Relaxed point defects in SnSiO3 (P2/c)

Each is one defect in a periodic cell, named by the atoms that it adds and removes. Nearby atoms may have rearranged, and its site needn't be the most stable one. Unless it was free, the lattice is the bulk crystal's, which may come from another functional.

One interstitial Sn atom (O72Si24Sn25, charge +1, atomic moments summing to 0.6 μB), loosely relaxed in r2SCAN:
121
Lattice="6.6845 0 -11.2013 11.4915 -6.9651 -0.0916 -11.4915 -6.9651 0.0916" pbc="T T T"
O 6.74 -13.849 -11.197
O 6.756 -6.838 -11.094
O 8.632 -8.695 -10.961
O 10.891 -10.069 -10.773
O 10.938 -3.017 -10.776
O 8.685 -1.638 -10.839
Si 3.413 -11.739 -10.678
Si 3.367 -4.852 -10.625
O 2.565 -6.175 -10.187
Sn 14.818 -8.185 -10.075
Si 7.695 -7.696 -10.085
O 14.13 -6.076 -10.147
Sn 8.706 -4.617 -10.082
Sn 3.501 -8.284 -9.991
Si -3.779 -7.518 -9.976
O 1.402 -8.417 -9.883
O 12.738 -8.36 -9.919
O 3.882 -10.743 -9.487
Si 11.763 -9.578 -9.481
Sn 6.063 -3.359 -9.531
Si 0.392 -9.577 -9.412
O 8.572 -6.598 -9.257
Sn 0.614 -6.216 -9.329
Sn 12.101 -6.088 -9.336
O 3.819 -4.05 -9.279
Sn 7.095 -10.887 -9.249
O -2.964 -6.359 -9.238
O 6.857 -8.627 -9.043
O 6.791 -1.372 -8.977
O 1.148 -10.855 -8.761
O 1.051 -3.872 -8.731
O 10.693 -8.919 -8.429
O -0.614 -8.893 -8.322
O 9.281 -4.042 -8.084
O 8.928 -10.885 -8.021
O 3.213 -8.599 -7.788
O 3.153 -1.626 -7.795
O 13.094 -6.426 -7.559
Sn 3.001 -10.805 -7.542
O 1.644 -6.44 -7.532
Si 9.681 -9.622 -7.352
Sn -2.053 -6.134 -7.391
Sn 2.755 -3.875 -7.409
O 6.204 -3.653 -7.428
O 6.201 -10.709 -7.306
Si -1.662 -9.638 -7.302
Sn 9.442 -6.317 -7.226
O -2.742 -8.496 -6.927
O 8.646 -8.454 -6.892
Sn 6.51 -8.311 -6.859
Si 13.862 -7.617 -6.812
O 7.397 -6.044 -6.831
Si 2.406 -7.61 -6.742
Sn -4.813 -8.273 -6.643
O -4.072 -6.063 -6.642
Si 6.657 -4.704 -6.282
Si 6.651 -11.732 -6.121
O -0.799 -10.047 -5.975
O -0.881 -3.096 -5.99
O 1.432 -8.613 -5.887
O 1.361 -1.674 -5.922
O 3.432 -6.931 -5.697
O 3.389 -0.015 -5.635
O 5.362 -5.197 -5.44
O 5.345 -12.218 -5.288
O 7.663 -3.873 -5.274
O 7.641 -10.875 -5.134
Si 0.181 -9.163 -5.005
Si 0.117 -2.214 -5.027
Si 4.404 -6.223 -4.614
O 10.826 -7.897 -4.496
Sn 11.607 -5.703 -4.453
O -0.61 -7.89 -4.37
Si -7.137 -6.31 -4.427
O 9.481 -5.572 -4.355
Sn 0.155 -5.711 -4.305
O -1.952 -5.566 -4.175
Si 8.489 -4.356 -3.936
O 0.609 -3.215 -3.852
O 0.661 -10.172 -3.83
O 5.147 -7.366 -3.777
Sn 3.718 -10.132 -3.697
Sn 8.81 -7.876 -3.709
O -6.347 -7.461 -3.653
Si -2.96 -4.372 -3.746
Sn 3.69 -3.025 -3.677
Sn -2.629 -7.839 -3.616
O 3.55 -5.226 -3.619
O 3.49 -12.324 -3.483
O -2.184 -10.094 -3.154
O -2.17 -3.109 -3.095
O 7.369 -4.98 -2.916
O -4.032 -5.009 -2.688
O 5.601 -10.045 -2.47
O 5.544 -3.065 -2.468
O -0.154 -12.334 -2.183
O -0.134 -5.325 -2.095
Sn 6.048 -7.797 -1.968
Sn -0.322 -10.135 -1.936
O 9.765 -7.521 -1.914
Sn -0.285 -3.111 -1.922
O 2.811 -10.227 -1.769
Sn -5.432 -7.807 -1.837
O -1.681 -7.503 -1.792
Si 6.3 -4.355 -1.841
Si -5.133 -4.333 -1.679
O 2.764 -3.173 -1.73
Sn 3.171 -5.827 -1.538
O 5.274 -5.542 -1.418
O -6.16 -5.514 -1.27
O 4.045 -7.928 -1.192
Si 10.52 -6.309 -1.196
Sn -8.267 -5.671 -1.181
O -7.46 -7.85 -1.098
Si -0.956 -6.291 -1.047
Si 3.254 -9.212 -0.589
Si 3.25 -2.157 -0.565
O -4.29 -10.897 -0.443
O -4.256 -3.88 -0.355
O -1.996 -12.247 -0.341
O -1.988 -5.286 -0.258

O in place of one Si atom (O73Si23Sn24, charge +2), loosely relaxed in r2SCAN:
120
Lattice="6.6845 0 -11.2013 11.4915 -6.9651 -0.0916 -11.4915 -6.9651 0.0916" pbc="T T T"
O 8.676 -8.701 -11.079
O -4.699 -6.883 -11.064
O 10.98 -10.01 -10.915
Si 3.378 -4.776 -10.752
O 10.944 -3.08 -10.783
O 8.632 -1.78 -10.833
Si 3.478 -11.667 -10.577
Si 7.674 -7.705 -10.234
O 12.908 -8.362 -10.066
O 2.588 -6.044 -10.082
O 14.217 -6.013 -10.055
Sn 15.029 -8.232 -10.05
Si -3.771 -7.628 -9.971
Sn 3.461 -8.248 -9.876
O 1.336 -8.354 -9.769
Si 11.888 -9.556 -9.64
O 3.875 -3.747 -9.584
O 8.45 -6.482 -9.539
O 3.908 -10.64 -9.39
Si 0.323 -9.574 -9.391
Sn 7.207 -10.845 -9.294
Sn 12.196 -6.111 -9.347
Sn 7.015 -3.772 -9.321
O -2.913 -6.497 -9.238
Sn 0.675 -6.119 -9.211
O 6.946 -8.675 -9.11
O 6.794 -1.569 -9.041
O 1.127 -3.873 -8.856
O 1.107 -10.847 -8.737
O 10.857 -8.861 -8.579
O -0.743 -8.89 -8.358
O 8.872 -3.817 -8.131
O 9.063 -10.802 -8.048
O 3.211 -1.626 -7.774
O 3.183 -8.585 -7.676
Sn 9.342 -6.089 -7.745
Sn 3.003 -3.849 -7.624
Sn 2.976 -10.779 -7.471
Si 9.847 -9.489 -7.467
O 12.992 -6.551 -7.527
O 1.649 -6.41 -7.453
Sn -2.071 -6.012 -7.451
O 6.317 -10.73 -7.286
Si -1.837 -9.54 -7.334
O 6.202 -3.612 -7.318
O 8.847 -8.266 -7.084
O 7.335 -6.041 -6.98
O -4.193 -5.864 -7.019
O -2.825 -8.314 -6.893
Sn -4.965 -8.274 -6.776
Sn 6.738 -8.324 -6.803
Si 13.896 -7.643 -6.784
Si 2.322 -7.623 -6.644
O 6.75 -11.761 -6.375
Si 6.594 -4.784 -6.247
O -0.98 -10.073 -6.052
O -0.736 -2.972 -6.106
O 1.249 -8.632 -5.933
O 1.546 -1.719 -5.753
O 3.417 -13.834 -5.698
O 3.253 -6.993 -5.488
O 5.246 -5.293 -5.512
O 7.611 -4.112 -5.161
Si 0.024 -9.243 -5.059
Si 0.25 -2.316 -4.992
O 8.035 -9.404 -4.594
Si 4.366 -6.285 -4.551
O -2.137 -4.979 -4.614
Sn -0.173 -5.665 -4.523
O 4.533 -11.88 -4.29
O 11.014 -8.067 -4.272
O -0.808 -8.027 -4.347
Sn 0.563 -12.708 -4.206
O 9.117 -6.108 -4.215
Si -7.622 -6.37 -4.116
O 0.561 -10.296 -3.932
Sn 3.856 -9.976 -3.87
O 5.304 -7.405 -3.889
O 0.607 -3.51 -3.939
Si 8.368 -4.708 -3.839
Si -2.952 -3.874 -3.766
Sn 3.847 -3.046 -3.678
Sn -2.808 -8.272 -3.627
Sn 9.143 -8.038 -3.502
O -6.689 -7.56 -3.519
O 3.65 -5.346 -3.417
O 2.518 -13.154 -3.223
O -2.212 -10.426 -3.179
O -4.148 -4.693 -3.029
O 7.242 -5.102 -2.745
O -1.986 -3.081 -2.662
O 5.54 -9.867 -2.46
O -0.309 -5.57 -2.309
O 5.568 -3.061 -2.348
O -0.155 -12.367 -2.153
Sn -0.329 -10.166 -1.984
Sn 6.09 -7.783 -2.046
O 2.855 -10.272 -1.883
O -1.96 -7.653 -1.854
Si -5.214 -4.262 -1.873
Sn -0.012 -3.44 -1.855
Sn -5.561 -7.658 -1.79
O 2.819 -3.039 -1.812
O 9.671 -7.465 -1.692
Si 6.291 -4.337 -1.664
O -6.257 -5.462 -1.509
O 4.037 -7.869 -1.333
Sn 3.229 -5.751 -1.312
Si -1.117 -6.474 -1.174
Si 10.542 -6.264 -1.088
Sn -8.379 -5.591 -1.06
O 5.313 -5.531 -1.145
O -7.459 -7.754 -0.825
Si 3.288 -9.203 -0.729
O -4.306 -3.949 -0.54
Si 3.264 -2.166 -0.523
O -4.211 -10.823 -0.357
O -2.037 -5.377 -0.373
O -1.89 -12.138 -0.217
O -0.083 -7.106 -0.095

O in place of one Si atom (O73Si23Sn24, charge -2), loosely relaxed in r2SCAN:
120
Lattice="6.6845 0 -11.2013 11.4915 -6.9651 -0.0916 -11.4915 -6.9651 0.0916" pbc="T T T"
O 8.672 -8.675 -11.083
O -4.713 -6.919 -11.071
O 8.604 -1.865 -10.912
O 10.971 -9.996 -10.838
Si 3.411 -4.725 -10.708
O 10.969 -3.1 -10.709
Si 3.452 -11.69 -10.615
Si 7.646 -7.745 -10.173
Sn 14.964 -8.186 -10.074
O 12.869 -8.356 -9.98
Si -3.752 -7.69 -10.015
O 2.697 -6.013 -10.02
O 14.179 -5.992 -10.044
Sn 3.536 -8.263 -9.881
O 1.401 -8.387 -9.781
O 3.848 -3.654 -9.562
O 3.898 -10.641 -9.458
Si 11.856 -9.538 -9.545
Sn 7.156 -10.859 -9.406
O 8.419 -6.593 -9.37
Si 0.366 -9.555 -9.338
O -2.765 -6.652 -9.321
Sn 0.696 -6.131 -9.263
Sn 12.11 -6.059 -9.334
O 6.841 -8.794 -9.235
Sn 7.102 -3.858 -9.243
O 6.826 -1.629 -9.076
O 1.13 -3.825 -8.759
O 1.136 -10.809 -8.65
O 10.793 -8.875 -8.488
O -0.711 -8.857 -8.319
O 9.015 -10.839 -8.163
O 8.916 -3.79 -8.113
O 3.216 -1.567 -7.781
O 3.225 -8.599 -7.691
Sn 2.994 -3.785 -7.602
Sn 3.049 -10.808 -7.496
O 12.991 -6.493 -7.531
Sn 9.242 -6.291 -7.496
O -4.372 -5.973 -7.508
Sn -2.139 -6.047 -7.459
O 6.121 -10.838 -7.447
Si 9.753 -9.588 -7.441
O 1.64 -6.447 -7.449
Si -1.828 -9.517 -7.307
O 6.179 -3.628 -7.301
O 8.695 -8.447 -6.998
O -2.86 -8.343 -6.86
Sn -4.995 -8.234 -6.84
Si 13.847 -7.62 -6.794
O 7.316 -5.997 -6.769
O 6.289 -12.102 -6.748
Si 2.395 -7.615 -6.658
Sn 6.757 -8.998 -6.178
Si 6.619 -4.702 -6.144
O -0.821 -3.086 -6.073
O -0.937 -9.98 -6.011
O 1.362 -8.621 -5.874
O 1.442 -1.764 -5.908
O 3.326 -13.889 -5.622
O 3.407 -6.96 -5.579
O 5.293 -5.131 -5.292
O 7.853 -10.432 -5.188
O 7.631 -3.875 -5.145
Si 0.071 -9.143 -5.029
Si 0.147 -2.243 -5.048
O 10.898 -7.907 -4.512
Si 4.396 -6.254 -4.502
O -0.693 -7.858 -4.389
Sn 0.089 -5.652 -4.391
Sn 11.772 -5.651 -4.374
O 4.492 -11.902 -4.316
O -2.015 -5.471 -4.291
O 9.553 -5.552 -4.246
Si -7.648 -6.4 -4.066
O 0.528 -10.17 -3.858
Si 8.522 -4.365 -3.865
Si -2.977 -4.217 -3.859
O 0.568 -3.281 -3.874
Sn 3.881 -9.998 -3.814
O 5.293 -7.356 -3.774
Sn 8.912 -7.769 -3.724
Sn -2.742 -7.745 -3.699
Sn 3.808 -3.07 -3.676
O -6.615 -7.554 -3.558
O 3.52 -5.366 -3.431
O 2.576 -13.235 -3.116
O -2.228 -10.049 -3.104
O -2.138 -3.111 -2.978
O -4.11 -4.945 -2.908
O 7.442 -5.02 -2.817
O 5.648 -9.928 -2.523
O 5.621 -3.076 -2.465
O -0.141 -5.395 -2.18
O -0.104 -12.25 -2.091
Sn -0.386 -10.048 -1.937
Sn 6.11 -7.78 -1.92
O -1.859 -7.436 -1.863
O 9.829 -7.45 -1.908
Si -5.19 -4.334 -1.851
Sn -0.305 -3.181 -1.909
O 2.913 -10.279 -1.842
Sn -5.545 -7.674 -1.8
Si 6.37 -4.337 -1.786
O 2.916 -3.213 -1.744
O -6.276 -5.483 -1.474
O 4.049 -7.888 -1.293
Sn 3.247 -5.685 -1.28
O 5.356 -5.512 -1.329
Si -1.009 -6.309 -1.116
Si 10.576 -6.267 -1.141
Sn -8.44 -5.643 -1.059
O -7.453 -7.847 -0.858
Si 3.297 -9.202 -0.682
O -4.31 -3.961 -0.511
Si 3.294 -2.242 -0.503
O -4.218 -10.838 -0.405
O -1.942 -12.224 -0.252
O -1.961 -5.22 -0.334
O -0.038 -7.003 -0.031

O in place of one Si atom (O73Si23Sn24, charge -4), relaxed in r2SCAN:
120
Lattice="6.6845 0 -11.2013 11.4915 -6.9651 -0.0916 -11.4915 -6.9651 0.0916" pbc="T T T"
O -4.662 -6.883 -11.103
O 8.561 -1.88 -10.987
O 10.966 -10.036 -10.842
O 10.926 -3.101 -10.77
Si 3.444 -4.762 -10.708
Si 3.422 -11.744 -10.537
Si 7.686 -7.781 -10.288
O 12.923 -8.476 -10.054
Si -3.683 -7.651 -10.054
Sn 14.978 -8.202 -10.049
O 2.755 -6.057 -10.043
O 14.134 -6.069 -10.047
O 1.452 -8.526 -9.741
Sn 3.612 -8.479 -9.703
Si 11.883 -9.597 -9.556
O 3.866 -3.679 -9.566
O -2.583 -6.669 -9.467
O 8.466 -6.641 -9.469
Si 0.33 -9.643 -9.365
O 6.905 -8.855 -9.415
O 3.813 -10.737 -9.327
Sn 0.761 -6.204 -9.281
Sn 12.042 -6.045 -9.316
Sn 7.055 -10.989 -9.178
Sn 6.99 -3.707 -9.173
O 6.892 -1.5 -9.053
O 1.138 -3.884 -8.752
O 0.967 -10.97 -8.735
O 10.843 -8.888 -8.501
O -0.713 -8.903 -8.338
O 9.033 -10.802 -8.207
O 8.829 -3.727 -8.065
O 3.202 -1.598 -7.772
O 5.978 -10.146 -7.583
O 3.265 -8.695 -7.554
Sn 9.204 -6.273 -7.584
Sn 3.054 -3.822 -7.594
Si 9.75 -9.558 -7.478
O 12.918 -6.584 -7.528
O 1.728 -6.504 -7.468
Sn -2.074 -6.021 -7.538
O -4.097 -5.886 -7.35
Si -1.839 -9.487 -7.291
O 6.007 -3.7 -7.311
Sn 3.154 -10.903 -7.199
O 8.7 -8.406 -7.044
O -2.769 -8.26 -6.804
Sn -4.866 -7.682 -6.836
Si 13.81 -7.671 -6.794
O 7.295 -5.991 -6.833
O 5.196 -11.008 -6.688
Si 2.417 -7.656 -6.606
Si 6.572 -4.715 -6.185
Sn 6.76 -8.856 -6.056
O -0.869 -3.055 -6.074
O -0.938 -9.985 -6.002
O 1.441 -1.83 -5.896
O 1.338 -8.589 -5.804
O 14.755 -6.959 -5.69
O 3.407 -6.998 -5.507
O 5.31 -5.196 -5.261
O 7.806 -10.45 -5.226
O 7.599 -3.908 -5.177
Si 0.04 -9.14 -5.006
Si 0.126 -2.258 -5.05
O 10.928 -7.909 -4.49
Si 4.41 -6.286 -4.45
Sn 0.079 -5.653 -4.468
O -0.723 -7.852 -4.371
Sn 0.293 -12.55 -4.258
O -2.021 -5.47 -4.343
O 9.553 -5.54 -4.267
O 4.485 -12.008 -4.233
Si -7.714 -6.475 -4.027
Sn 3.998 -10.05 -3.89
Si 8.501 -4.362 -3.901
Si -2.989 -4.216 -3.912
O 0.533 -3.324 -3.899
O 0.48 -10.158 -3.817
Sn -2.776 -7.681 -3.748
Sn 8.948 -7.737 -3.722
O 5.307 -7.378 -3.711
Sn 3.876 -3.068 -3.713
O -6.72 -7.659 -3.499
O 3.537 -5.4 -3.385
O 2.516 -13.282 -3.08
O -2.278 -10.031 -3.139
O -2.15 -3.121 -3.016
O -4.076 -4.984 -2.928
O 7.461 -5.03 -2.818
O 5.721 -9.958 -2.546
O 5.648 -3.098 -2.436
O -0.158 -5.401 -2.246
O -0.159 -12.197 -2.075
O 3.025 -10.296 -1.915
Sn -0.493 -10.007 -1.914
Sn 6.181 -7.801 -1.898
O -1.909 -7.41 -1.889
O 9.829 -7.418 -1.892
Si -5.141 -4.369 -1.858
Sn -0.317 -3.214 -1.932
Sn -5.547 -7.686 -1.765
Si 6.408 -4.353 -1.763
O 2.913 -3.145 -1.829
O -6.244 -5.498 -1.471
O 4.139 -7.907 -1.286
O 5.412 -5.539 -1.304
Si -1.009 -6.306 -1.161
Sn 3.313 -5.731 -1.249
Si 10.57 -6.24 -1.112
Sn -8.433 -5.611 -1.014
O -7.449 -7.819 -0.829
Si 3.357 -9.228 -0.732
O -4.266 -3.99 -0.523
Si 3.269 -2.224 -0.55
O -4.184 -10.867 -0.376
O -1.916 -5.201 -0.352
O -1.952 -12.247 -0.171
O 2.014 -8.649 -0.065
O 0 -7.005 -0.129

O in place of one Si atom (O73Si23Sn24, charge +1, atomic moments summing to 0.8 μB), loosely relaxed in r2SCAN:
120
Lattice="6.6845 0 -11.2013 11.4915 -6.9651 -0.0916 -11.4915 -6.9651 0.0916" pbc="T T T"
O 8.676 -8.703 -11.068
O -4.706 -6.893 -11.069
O 10.976 -10.018 -10.9
O 10.951 -3.078 -10.765
O 8.628 -1.789 -10.844
Si 3.385 -4.774 -10.74
Si 3.486 -11.666 -10.583
Si 7.69 -7.693 -10.218
O 12.927 -8.396 -10.08
O 2.602 -6.037 -10.058
O 14.238 -6.01 -10.057
Sn 15.031 -8.22 -10.044
Si -3.769 -7.635 -9.978
Sn 3.467 -8.24 -9.872
O 1.342 -8.346 -9.779
Si 11.892 -9.559 -9.628
O 3.882 -3.743 -9.579
O 8.48 -6.496 -9.507
O 3.915 -10.636 -9.401
Si 0.331 -9.556 -9.375
Sn 12.174 -6.105 -9.38
Sn 7.214 -10.847 -9.305
O -2.895 -6.513 -9.254
Sn 7.021 -3.791 -9.309
Sn 0.669 -6.118 -9.222
O 6.939 -8.672 -9.114
O 6.801 -1.573 -9.045
O 1.125 -3.87 -8.83
O 1.12 -10.808 -8.704
O 10.853 -8.861 -8.571
O -0.748 -8.865 -8.354
O 8.852 -3.778 -8.151
O 9.066 -10.81 -8.079
O 3.213 -1.624 -7.768
O 3.183 -8.578 -7.677
Sn 9.359 -6.091 -7.668
Sn 3 -3.843 -7.625
Sn 2.973 -10.786 -7.484
Si 9.832 -9.5 -7.47
O 12.994 -6.546 -7.541
Sn -2.069 -6.023 -7.454
O 1.616 -6.424 -7.446
O 6.302 -10.728 -7.308
Si -1.85 -9.523 -7.34
O 6.179 -3.603 -7.31
O 8.808 -8.312 -7.068
O -4.209 -5.854 -7.079
O 7.284 -6.031 -7.004
O -2.838 -8.309 -6.871
Sn -4.979 -8.266 -6.786
Sn 6.704 -8.309 -6.835
Si 13.888 -7.634 -6.791
Si 2.314 -7.625 -6.646
O 6.741 -11.761 -6.41
Si 6.571 -4.781 -6.248
O -0.986 -10.071 -6.064
O -0.745 -2.988 -6.11
O 1.256 -8.65 -5.934
O 1.532 -1.717 -5.769
O 3.408 -13.837 -5.693
O 3.244 -6.988 -5.491
O 5.23 -5.278 -5.489
O 7.605 -4.116 -5.17
Si 0.026 -9.258 -5.068
Si 0.24 -2.318 -5.003
O 8.029 -9.424 -4.57
O -2.123 -4.99 -4.588
Si 4.348 -6.281 -4.542
Sn -0.14 -5.664 -4.515
O 4.54 -11.874 -4.303
O -0.792 -8.054 -4.332
O 11.002 -8.071 -4.284
Sn 0.585 -12.71 -4.222
O 9.101 -6.119 -4.231
Si -7.61 -6.366 -4.118
O 0.569 -10.323 -3.951
Sn 3.862 -9.97 -3.869
O 5.284 -7.398 -3.874
Si 8.37 -4.712 -3.855
O 0.613 -3.494 -3.938
Si -2.944 -3.887 -3.746
Sn 3.84 -3.052 -3.672
Sn -2.792 -8.258 -3.628
Sn 9.137 -8.043 -3.512
O -6.669 -7.547 -3.522
O 3.62 -5.344 -3.414
O 2.528 -13.149 -3.231
O -2.202 -10.436 -3.195
O -4.145 -4.703 -3.011
O 7.253 -5.102 -2.753
O -1.98 -3.085 -2.647
O 5.546 -9.863 -2.454
O 5.573 -3.064 -2.361
O -0.293 -5.56 -2.292
O -0.145 -12.374 -2.162
Sn -0.323 -10.175 -2.002
Sn 6.089 -7.774 -2.037
O 2.857 -10.262 -1.877
Si -5.216 -4.26 -1.862
Sn -5.558 -7.649 -1.779
O -1.942 -7.646 -1.848
Sn -0.005 -3.432 -1.847
O 2.832 -3.065 -1.794
O 9.668 -7.457 -1.705
Si 6.297 -4.338 -1.678
O -6.268 -5.451 -1.507
O 4.045 -7.869 -1.311
Sn 3.233 -5.745 -1.291
Si -1.103 -6.466 -1.164
O 5.317 -5.535 -1.182
Si 10.545 -6.263 -1.096
Sn -8.395 -5.593 -1.056
O -7.463 -7.764 -0.832
Si 3.291 -9.205 -0.717
O -4.306 -3.956 -0.529
Si 3.272 -2.175 -0.515
O -4.208 -10.829 -0.366
O -2.033 -5.374 -0.366
O -1.88 -12.127 -0.233
O -0.064 -7.089 -0.083

O in place of one Si atom (O73Si23Sn24, charge -1, atomic moments summing to 0.8 μB), loosely relaxed in r2SCAN:
120
Lattice="6.6845 0 -11.2013 11.4915 -6.9651 -0.0916 -11.4915 -6.9651 0.0916" pbc="T T T"
O 8.677 -8.684 -11.104
O -4.72 -6.913 -11.062
O 10.977 -10.002 -10.852
O 8.601 -1.849 -10.902
Si 3.412 -4.735 -10.695
O 10.956 -3.093 -10.723
Si 3.45 -11.692 -10.612
Si 7.669 -7.746 -10.18
Sn 14.973 -8.194 -10.067
O 14.173 -6.002 -10.058
O 12.877 -8.363 -9.997
Si -3.765 -7.685 -10.004
O 2.679 -6.02 -10.016
Sn 3.513 -8.265 -9.879
O 1.377 -8.375 -9.783
Si 11.864 -9.546 -9.561
O 3.853 -3.668 -9.547
Sn 7.166 -10.84 -9.404
O 3.891 -10.652 -9.446
O 8.452 -6.588 -9.396
Si 0.348 -9.552 -9.348
O -2.807 -6.632 -9.293
Sn 12.113 -6.069 -9.345
Sn 7.099 -3.859 -9.265
O 6.885 -8.789 -9.217
Sn 0.688 -6.129 -9.247
O 6.814 -1.632 -9.068
O 1.132 -3.834 -8.771
O 1.119 -10.809 -8.666
O 10.806 -8.883 -8.5
O -0.725 -8.859 -8.322
O 9.018 -10.84 -8.154
O 8.912 -3.804 -8.109
O 3.216 -1.57 -7.782
O 3.209 -8.592 -7.697
Sn 2.99 -3.793 -7.592
Sn 3.008 -10.795 -7.501
O 12.994 -6.493 -7.541
Sn 9.246 -6.264 -7.522
O -4.394 -5.912 -7.462
O 6.12 -10.775 -7.438
Si 9.778 -9.591 -7.444
O 1.617 -6.447 -7.436
Sn -2.147 -6.047 -7.45
Si -1.832 -9.524 -7.305
O 6.188 -3.635 -7.306
O 8.733 -8.439 -6.988
O -2.864 -8.347 -6.861
O 6.229 -12.047 -6.77
Sn -5 -8.295 -6.825
Si 13.849 -7.617 -6.797
O 7.316 -6.02 -6.785
Si 2.38 -7.617 -6.657
Si 6.619 -4.723 -6.155
Sn 6.829 -8.956 -6.132
O -0.804 -3.097 -6.076
O -0.942 -9.989 -6.01
O 1.36 -8.635 -5.871
O 1.445 -1.754 -5.899
O 3.323 -13.875 -5.627
O 3.392 -6.959 -5.58
O 5.29 -5.145 -5.31
O 7.865 -10.454 -5.208
O 7.636 -3.901 -5.16
Si 0.067 -9.155 -5.029
Si 0.154 -2.25 -5.047
O 10.893 -7.917 -4.513
Si 4.382 -6.251 -4.51
O -0.697 -7.868 -4.387
Sn 0.103 -5.672 -4.377
Sn 11.775 -5.634 -4.355
O 4.526 -11.899 -4.308
O -2 -5.475 -4.282
O 9.522 -5.599 -4.229
Si -7.644 -6.39 -4.07
O 0.518 -10.187 -3.857
Si 8.511 -4.385 -3.868
Si -2.965 -4.218 -3.865
O 0.579 -3.283 -3.87
Sn 3.911 -9.989 -3.843
O 5.272 -7.368 -3.79
Sn -2.736 -7.751 -3.688
Sn 8.949 -7.779 -3.695
Sn 3.793 -3.069 -3.679
O -6.639 -7.564 -3.546
O 3.522 -5.359 -3.432
O 2.574 -13.176 -3.117
O -2.232 -10.065 -3.12
O -2.133 -3.083 -3.002
O -4.095 -4.936 -2.904
O 7.425 -5.022 -2.818
O 5.665 -9.924 -2.528
O 5.609 -3.071 -2.451
O -0.145 -5.397 -2.17
O -0.103 -12.256 -2.088
Sn 6.094 -7.762 -1.96
O 2.946 -10.277 -1.867
Sn -0.408 -10.05 -1.936
O -1.848 -7.454 -1.859
O 9.831 -7.461 -1.893
Sn -0.289 -3.188 -1.904
Sn -5.557 -7.686 -1.806
Si -5.169 -4.327 -1.842
Si 6.368 -4.331 -1.78
O 2.896 -3.194 -1.749
O -6.268 -5.47 -1.479
O 4.065 -7.881 -1.29
Sn 3.253 -5.679 -1.285
O 5.367 -5.528 -1.337
Si -1.008 -6.32 -1.107
Si 10.573 -6.266 -1.135
Sn -8.422 -5.617 -1.032
O -7.464 -7.828 -0.862
Si 3.31 -9.201 -0.695
O -4.299 -3.957 -0.498
Si 3.282 -2.227 -0.509
O -4.22 -10.836 -0.401
O -1.945 -12.224 -0.252
O -1.965 -5.242 -0.32
O -0.03 -7.015 -0.028

O in place of one Si atom (O73Si23Sn24, charge -3, atomic moments summing to 0.8 μB), relaxed in r2SCAN:
120
Lattice="6.6845 0 -11.2013 11.4915 -6.9651 -0.0916 -11.4915 -6.9651 0.0916" pbc="T T T"
O 6.825 -13.824 -11.189
O 8.556 -1.858 -10.977
O 10.977 -10.045 -10.876
O 10.909 -3.11 -10.784
Si 3.448 -4.779 -10.694
Si 3.435 -11.731 -10.532
Si 7.705 -7.8 -10.292
O 12.93 -8.471 -10.083
O 14.157 -6.069 -10.055
Sn 14.992 -8.211 -10.047
Si -3.699 -7.636 -10.046
O 2.748 -6.072 -10.025
O 1.416 -8.505 -9.779
Sn 3.558 -8.426 -9.759
Si 11.896 -9.603 -9.593
O 3.884 -3.7 -9.554
O 8.477 -6.642 -9.485
Si 0.316 -9.637 -9.386
O 6.953 -8.872 -9.388
O -2.63 -6.631 -9.442
O 3.827 -10.731 -9.315
Sn 0.731 -6.17 -9.278
Sn 12.068 -6.05 -9.337
Sn 6.971 -3.701 -9.204
O 6.87 -1.49 -9.052
Sn 6.986 -10.966 -8.989
O 0.986 -10.952 -8.755
O 1.149 -3.888 -8.783
O 10.852 -8.908 -8.531
O -0.733 -8.916 -8.353
O 9.012 -10.807 -8.181
O 8.812 -3.752 -8.068
O 3.201 -1.606 -7.777
O 3.204 -8.677 -7.605
Sn 9.234 -6.217 -7.622
Sn 3.06 -3.83 -7.588
Si 9.782 -9.572 -7.49
O 12.927 -6.583 -7.541
O 1.684 -6.481 -7.46
Sn -2.089 -6.042 -7.512
O 5.95 -9.973 -7.393
Si -1.854 -9.502 -7.303
O -4.118 -5.871 -7.279
O 6.012 -3.771 -7.336
Sn 3.079 -10.858 -7.245
O 8.76 -8.395 -7.039
O -2.787 -8.27 -6.828
Sn -4.881 -7.701 -6.825
Si 13.815 -7.67 -6.801
O 7.314 -6.066 -6.792
O 5.127 -10.866 -6.611
Si 2.38 -7.648 -6.625
Si 6.573 -4.763 -6.191
O -0.846 -3.071 -6.086
O -0.956 -9.995 -6.012
Sn 6.969 -8.721 -5.947
O 1.445 -1.819 -5.889
O 1.321 -8.598 -5.819
O 14.766 -6.955 -5.703
O 3.394 -7.015 -5.533
O 5.307 -5.231 -5.272
O 7.79 -10.443 -5.203
O 7.598 -3.939 -5.195
Si 0.134 -2.267 -5.051
Si 0.022 -9.145 -5.019
O 10.922 -7.922 -4.492
Si 4.393 -6.313 -4.468
Sn 0.092 -5.659 -4.454
O -0.739 -7.855 -4.387
O 9.534 -5.58 -4.252
O -2.006 -5.443 -4.336
Sn 0.333 -12.527 -4.242
O 4.527 -12.045 -4.218
Si -7.711 -6.492 -4.033
Sn 4.053 -10.088 -3.928
Si 8.493 -4.379 -3.908
Si -2.978 -4.204 -3.891
O 0.538 -3.331 -3.898
O 0.468 -10.161 -3.828
Sn -2.782 -7.679 -3.751
O 5.301 -7.434 -3.77
Sn 8.993 -7.719 -3.7
Sn 3.87 -3.07 -3.712
O -6.745 -7.693 -3.491
O 3.541 -5.44 -3.382
O -2.284 -10.042 -3.162
O 2.509 -13.269 -3.097
O -2.151 -3.079 -3.017
O -4.053 -4.983 -2.908
O 7.454 -5.034 -2.819
O 5.74 -9.967 -2.549
O 5.632 -3.11 -2.42
O -0.153 -5.407 -2.228
O -0.15 -12.189 -2.082
O 3.042 -10.293 -1.96
Sn -0.511 -9.991 -1.924
Sn 6.18 -7.799 -1.933
O -1.896 -7.428 -1.899
O 9.823 -7.403 -1.879
Sn -0.293 -3.221 -1.926
Sn -5.555 -7.705 -1.762
Si -5.13 -4.378 -1.844
Si 6.409 -4.36 -1.757
O 2.885 -3.128 -1.839
O -6.236 -5.507 -1.466
O 4.155 -7.909 -1.305
O 5.428 -5.569 -1.314
Si -1.005 -6.325 -1.154
Sn 3.321 -5.749 -1.247
Si 10.574 -6.216 -1.111
Sn -8.421 -5.606 -1.024
Si 3.366 -9.234 -0.765
O -7.459 -7.811 -0.826
Si 3.253 -2.217 -0.555
O -4.265 -4.003 -0.503
O -4.185 -10.867 -0.37
O -1.921 -5.232 -0.342
O -1.934 -12.211 -0.174
O 2.026 -8.658 -0.088
O -0.008 -7.041 -0.12
